Relaxed surfaces of Ti4TaN4 (I4/m)

Miller indices refer to the conventional cell with roughly a = 6.7 Å, c = 4.3 Å. A slab's termination, or an adsorbate's site, needn't be the most stable one. Unless it was free, the lattice is the bulk crystal's, which may come from another functional.

A (001) slab (20 N, 5 Ta and 20 Ti atoms), relaxed in r2SCAN:
45
Lattice="6.6822 0 0 0 6.6822 0 0 0 23.4659" pbc="T T F"
N 4.651 0.716 7.363
N 0.716 2.031 7.363
N 5.966 4.651 7.363
N 2.031 5.966 7.363
Ta 0 0 7.507
Ti 2.616 1.229 7.577
Ti 5.454 2.616 7.577
Ti 1.229 4.066 7.577
Ti 4.066 5.454 7.577
Ti 4.675 0.658 9.615
N 2.682 1.316 9.61
Ti 0.658 2.007 9.615
N 5.366 2.682 9.61
Ta 3.341 3.341 9.577
N 1.316 4 9.61
Ti 6.024 4.675 9.615
N 4 5.366 9.61
Ti 2.007 6.024 9.615
Ta 0 0 11.733
N 4.651 0.687 11.733
Ti 2.662 1.287 11.733
N 0.687 2.031 11.733
Ti 5.395 2.662 11.733
Ti 1.287 4.02 11.733
N 5.996 4.651 11.733
Ti 4.02 5.395 11.733
N 2.031 5.996 11.733
Ti 4.675 0.658 13.85
N 2.682 1.316 13.856
Ti 0.658 2.007 13.85
N 5.366 2.682 13.856
Ta 3.341 3.341 13.889
N 1.316 4 13.856
Ti 6.024 4.675 13.85
N 4 5.366 13.856
Ti 2.007 6.024 13.85
Ti 2.616 1.229 15.888
Ti 5.454 2.616 15.888
Ti 1.229 4.066 15.888
Ti 4.066 5.454 15.888
Ta 0 0 15.959
N 4.651 0.716 16.103
N 0.716 2.031 16.103
N 5.966 4.651 16.103
N 2.031 5.966 16.103

A (310) slab (20 N, 5 Ta and 20 Ti atoms), relaxed in r2SCAN:
45
Lattice="4.283 0 0 2.1415 10.5654 0 0 0 23.4312" pbc="T T F"
N 4.283 0.011 7.374
N 4.283 4.204 7.391
N 4.283 8.427 7.384
N 2.142 6.337 7.45
Ta 4.283 2.099 7.588
Ti 2.142 4.339 7.6
Ti 4.283 6.355 7.604
Ti 2.141 8.416 7.579
Ti 4.283 10.417 7.601
N 2.141 0.006 9.596
Ti 4.283 0.002 9.608
Ti 2.141 2.107 9.602
N 4.283 2.105 9.59
N 2.142 4.242 9.58
Ti 4.283 4.248 9.564
Ti 2.142 6.323 9.643
N 4.283 6.31 9.624
Ta 4.282 8.428 9.616
Ti 2.141 0.005 11.629
N 2.141 2.093 11.693
Ti 4.283 2.083 11.68
Ta 2.141 4.226 11.716
N 2.142 6.359 11.738
N 4.283 8.454 11.745
N 2.141 10.564 11.686
Ti 4.283 6.37 11.751
Ti 2.142 8.448 11.802
Ta 4.284 0.025 13.815
Ti 2.141 2.129 13.788
N 4.283 2.142 13.807
Ti 2.142 6.345 13.829
N 4.283 6.347 13.841
N 2.142 8.446 13.835
Ti 4.283 8.45 13.823
N 2.141 4.21 13.851
Ti 4.283 4.204 13.867
Ti 4.283 2.098 15.828
Ti 2.141 4.113 15.831
Ta 4.283 6.353 15.843
Ti 2.142 8.601 15.831
Ti 2.142 0.036 15.852
N 4.283 0.025 16.047
N 2.141 2.115 15.981
N 4.283 4.248 16.041
N 4.283 8.441 16.057
